Relaxed structures: Pm-3m BaMoO3(100) on P213 CoSi(100)

5 cells of BaMoO3(100) on 4 of CoSi(100), with [02-1] along [010]; the film is strained by −2.9% and −2.9% in the plane and +2.5% along its normal. The learned potential PET-MAD placed the film on the substrate, for up to three pairs of terminations. DFT then relaxed up to 6 Å on each side of the interface, with the rest of the substrate held and the rest of the film rigid, and the same atoms of each slab alone.

The strained slab of Pm-3m BaMoO3(100) alone (15 Ba, 15 Mo and 45 O atoms), relaxed in r2SCAN+rVV10:
75
Lattice="8.7518 0 0 0 8.7518 0 0 0 24" pbc="T T F"
O 2.056 0.411 6.795
O 4.681 1.286 6.795
O 7.307 2.161 6.795
O 1.18 3.036 6.795
O 3.806 3.911 6.795
O 6.431 4.787 6.795
O 0.305 5.662 6.795
O 2.93 6.537 6.795
O 5.556 7.412 6.795
O 8.181 8.287 6.795
Mo 6.431 0.411 6.876
Mo 2.931 2.161 6.876
Mo 8.182 3.912 6.876
Mo 4.681 5.662 6.876
Mo 1.18 7.412 6.876
Ba 0.305 1.286 8.808
Ba 5.556 3.036 8.808
Ba 2.055 4.787 8.808
Ba 7.306 6.537 8.808
Ba 3.806 8.287 8.808
O 6.431 0.411 8.862
O 2.931 2.161 8.862
O 8.182 3.912 8.862
O 4.681 5.662 8.862
O 1.18 7.412 8.862
O 2.055 0.411 10.943
O 4.681 1.286 10.943
O 7.306 2.161 10.943
O 1.18 3.036 10.943
O 3.806 3.911 10.943
O 6.431 4.787 10.943
O 0.305 5.662 10.943
O 2.93 6.537 10.943
O 5.556 7.412 10.943
O 8.181 8.287 10.943
Mo 6.431 0.411 10.958
Mo 2.93 2.161 10.958
Mo 8.181 3.911 10.958
Mo 4.681 5.662 10.958
Mo 1.18 7.412 10.958
O 6.432 0.409 13.007
Ba 0.304 1.287 13.018
O 2.931 2.159 13.007
Ba 5.555 3.038 13.018
O 8.182 3.91 13.007
Ba 2.054 4.788 13.018
O 4.682 5.66 13.007
Ba 7.305 6.538 13.018
O 1.181 7.41 13.007
Ba 3.805 8.289 13.018
O 2.058 0.41 15.11
Mo 6.433 0.411 15.091
O 4.682 1.285 15.109
Mo 2.932 2.161 15.091
O 7.309 2.161 15.11
O 1.181 3.036 15.109
O 3.808 3.911 15.11
Mo 8.183 3.911 15.091
O 6.432 4.786 15.109
O 0.307 5.661 15.11
Mo 4.682 5.662 15.091
O 2.931 6.536 15.109
Mo 1.181 7.412 15.091
O 5.559 7.412 15.11
O 8.182 8.287 15.109
Ba 0.308 1.285 17.121
Ba 5.559 3.035 17.121
Ba 2.058 4.785 17.121
Ba 7.309 6.536 17.121
Ba 3.809 8.286 17.121
O 6.432 0.412 17.159
O 2.931 2.162 17.159
O 8.182 3.913 17.159
O 4.681 5.663 17.159
O 1.181 7.413 17.159

The interface (15 Ba, 48 Co, 15 Mo, 45 O and 48 Si atoms), relaxed in r2SCAN+rVV10:
171
Lattice="8.7518 0 0 0 8.7518 0 0 0 38.4" pbc="T T F"
Co 0.473 1.757 6.734
Co 4.849 1.757 6.734
Si 2.671 2.561 6.668
Si 7.047 2.561 6.668
Co 0.473 6.132 6.734
Co 4.849 6.132 6.734
Si 2.671 6.937 6.668
Si 7.047 6.937 6.668
Si 0.418 3.941 7.31
Si 4.794 3.941 7.31
Si 0.418 8.317 7.31
Si 4.794 8.317 7.31
Co 2.644 0.418 7.543
Co 7.02 0.418 7.543
Co 2.644 4.793 7.543
Co 7.02 4.793 7.543
Si 3.968 1.772 8.81
Si 8.344 1.772 8.81
Co 1.739 2.651 8.823
Co 6.115 2.651 8.823
Si 3.968 6.148 8.81
Si 8.344 6.148 8.81
Co 1.739 7.027 8.823
Co 6.115 7.027 8.823
Si 1.769 0.405 9.624
Si 6.145 0.405 9.624
Si 1.769 4.781 9.624
Si 6.145 4.781 9.624
Co 3.916 3.902 9.704
Co 8.292 3.902 9.704
Co 3.916 8.278 9.704
Co 8.292 8.278 9.704
Co 0.455 1.722 10.956
Co 4.831 1.722 10.956
Si 2.596 2.591 10.997
Si 6.972 2.591 10.997
Co 0.455 6.098 10.956
Co 4.831 6.098 10.956
Si 2.596 6.967 10.997
Si 6.972 6.967 10.997
Si 0.41 3.966 11.811
Si 4.786 3.966 11.811
Si 0.41 8.342 11.811
Si 4.786 8.342 11.811
Co 2.644 0.456 11.857
Co 7.019 0.456 11.857
Co 2.644 4.832 11.857
Co 7.019 4.832 11.857
Co 1.732 2.644 13.133
Co 6.108 2.644 13.133
Co 1.732 7.019 13.133
Co 6.108 7.019 13.133
Si 3.966 1.778 13.179
Si 8.342 1.778 13.179
Si 3.966 6.154 13.179
Si 8.342 6.154 13.179
Si 1.777 0.407 13.99
Si 6.154 0.408 13.997
Co 3.926 3.915 14.043
Co 8.294 3.914 14.037
Si 1.779 4.783 13.989
Si 6.154 4.781 13.995
Co 3.925 8.295 14.041
Co 8.294 8.294 14.037
Co 0.456 1.72 15.314
Co 4.837 1.726 15.322
Co 0.456 6.092 15.312
Co 4.839 6.098 15.317
Si 2.607 2.59 15.371
Si 6.982 2.595 15.388
Si 2.607 6.972 15.373
Si 6.986 6.974 15.385
Co 2.624 0.462 16.19
Co 7 0.466 16.212
Si 0.409 3.955 16.168
Si 4.786 3.965 16.203
Co 2.642 4.832 16.183
Co 7.008 4.836 16.203
Si 0.403 8.341 16.175
Si 4.781 8.348 16.19
Co 1.722 2.591 17.48
Co 6.097 2.602 17.506
Co 1.709 6.981 17.471
Co 6.092 6.994 17.486
Si 8.321 1.749 17.729
Si 3.95 1.76 17.692
Si 3.936 6.135 17.679
Si 8.314 6.126 17.728
Si 1.685 0.359 18.319
Co 3.902 3.949 18.325
Co 8.285 3.933 18.267
Si 1.703 4.741 18.253
Si 6.092 4.771 18.324
Co 3.875 8.314 18.281
Co 8.254 8.307 18.277
Si 6.053 0.368 18.37
Ba 4.933 6.706 21.063
Ba 3.198 1.491 21.193
Ba 6.708 3.155 21.205
Ba 8.441 8.427 21.291
Ba 1.412 4.963 21.408
O 5.804 0.575 21.605
O 0.56 2.308 21.604
O 4.061 4.081 21.594
O 7.537 5.83 21.609
O 2.325 7.569 21.616
Mo 5.804 0.571 23.532
Mo 0.558 2.317 23.534
Mo 4.069 4.076 23.526
Mo 7.54 5.825 23.534
Mo 2.323 7.582 23.534
O 1.438 0.573 23.562
O 7.559 1.444 23.559
O 4.936 2.325 23.552
O 2.309 3.201 23.555
O 8.43 4.072 23.555
O 5.808 4.946 23.564
O 3.187 5.826 23.566
O 0.556 6.702 23.558
O 6.678 7.574 23.564
O 4.06 8.455 23.565
O 5.808 0.575 25.646
Ba 3.185 1.454 25.599
O 0.558 2.324 25.643
Ba 6.684 3.196 25.599
O 4.059 4.072 25.642
Ba 1.432 4.95 25.602
O 7.557 5.823 25.645
Ba 4.932 6.699 25.599
O 2.309 7.577 25.645
Ba 8.434 8.448 25.599
O 1.434 0.574 27.686
Mo 5.808 0.573 27.666
O 7.559 1.449 27.686
Mo 0.557 2.324 27.666
O 4.935 2.324 27.686
O 2.308 3.199 27.686
Mo 4.058 4.074 27.666
O 8.436 4.075 27.686
O 5.809 4.95 27.686
O 3.185 5.825 27.686
Mo 7.559 5.824 27.666
O 0.557 6.7 27.686
Mo 2.308 7.575 27.666
O 6.685 7.575 27.686
O 4.058 8.45 27.686
O 5.808 0.571 29.757
Ba 3.182 1.447 29.788
O 0.557 2.321 29.757
Ba 6.683 3.198 29.788
O 4.058 4.071 29.757
Ba 1.432 4.948 29.788
O 7.559 5.822 29.757
Ba 4.932 6.698 29.788
O 2.308 7.572 29.757
Ba 8.433 8.449 29.788
Mo 5.809 0.574 31.725
Mo 0.558 2.325 31.725
Mo 4.058 4.075 31.725
Mo 7.559 5.826 31.725
Mo 2.308 7.576 31.725
O 1.434 0.575 31.811
O 7.558 1.448 31.808
O 4.935 2.325 31.811
O 2.307 3.199 31.808
O 8.435 4.075 31.811
O 5.808 4.949 31.808
O 3.184 5.826 31.811
O 0.557 6.7 31.808
O 6.685 7.576 31.811
O 4.057 8.45 31.808

The strained slab of Pm-3m BaMoO3(100) alone (15 Ba, 15 Mo and 45 O atoms), relaxed in r2SCAN+rVV10:
75
Lattice="8.7518 0 0 0 8.7518 0 0 0 24" pbc="T T F"
O 5.806 0.579 6.786
Ba 3.181 1.455 6.791
O 0.554 2.329 6.786
Ba 6.681 3.205 6.791
O 4.055 4.08 6.786
Ba 1.43 4.956 6.791
O 7.556 5.83 6.786
Ba 4.931 6.706 6.791
O 2.305 7.58 6.786
Ba 8.431 8.457 6.791
O 1.43 0.579 8.841
Mo 5.806 0.579 8.845
O 7.556 1.454 8.841
Mo 0.555 2.33 8.845
O 4.93 2.33 8.841
O 2.305 3.205 8.841
Mo 4.055 4.08 8.844
O 8.431 4.08 8.841
O 5.806 4.955 8.841
O 3.18 5.83 8.841
Mo 7.556 5.83 8.845
O 0.555 6.705 8.841
Mo 2.305 7.581 8.845
O 6.681 7.581 8.841
O 4.055 8.456 8.841
O 5.806 0.579 10.968
Ba 3.18 1.454 10.951
O 0.555 2.33 10.968
Ba 6.681 3.204 10.951
O 4.055 4.08 10.968
Ba 1.43 4.955 10.951
O 7.556 5.83 10.968
Ba 4.931 6.705 10.951
O 2.305 7.581 10.968
Ba 8.431 8.456 10.951
O 1.431 0.58 13.035
Mo 5.806 0.579 13.016
O 7.556 1.455 13.036
Mo 0.554 2.329 13.016
O 4.932 2.33 13.035
O 2.305 3.205 13.036
Mo 4.055 4.08 13.016
O 8.433 4.08 13.035
O 5.806 4.955 13.036
O 3.182 5.831 13.035
Mo 7.556 5.83 13.016
O 0.554 6.706 13.036
Mo 2.305 7.58 13.016
O 6.683 7.581 13.035
O 4.055 8.456 13.036
O 5.805 0.576 15.107
Ba 3.179 1.453 15.137
O 0.554 2.327 15.107
Ba 6.68 3.203 15.137
O 4.055 4.077 15.107
Ba 1.429 4.954 15.137
O 7.556 5.827 15.107
Ba 4.929 6.704 15.137
O 2.305 7.578 15.107
Ba 8.43 8.454 15.137
Mo 5.806 0.58 17.075
Mo 0.555 2.33 17.075
Mo 4.055 4.081 17.075
Mo 7.556 5.831 17.075
Mo 2.305 7.582 17.075
O 1.431 0.58 17.16
O 7.555 1.454 17.158
O 4.932 2.331 17.16
O 2.304 3.205 17.158
O 8.432 4.081 17.16
O 5.805 4.955 17.158
O 3.182 5.831 17.16
O 0.554 6.705 17.158
O 6.682 7.582 17.16
O 4.054 8.456 17.158
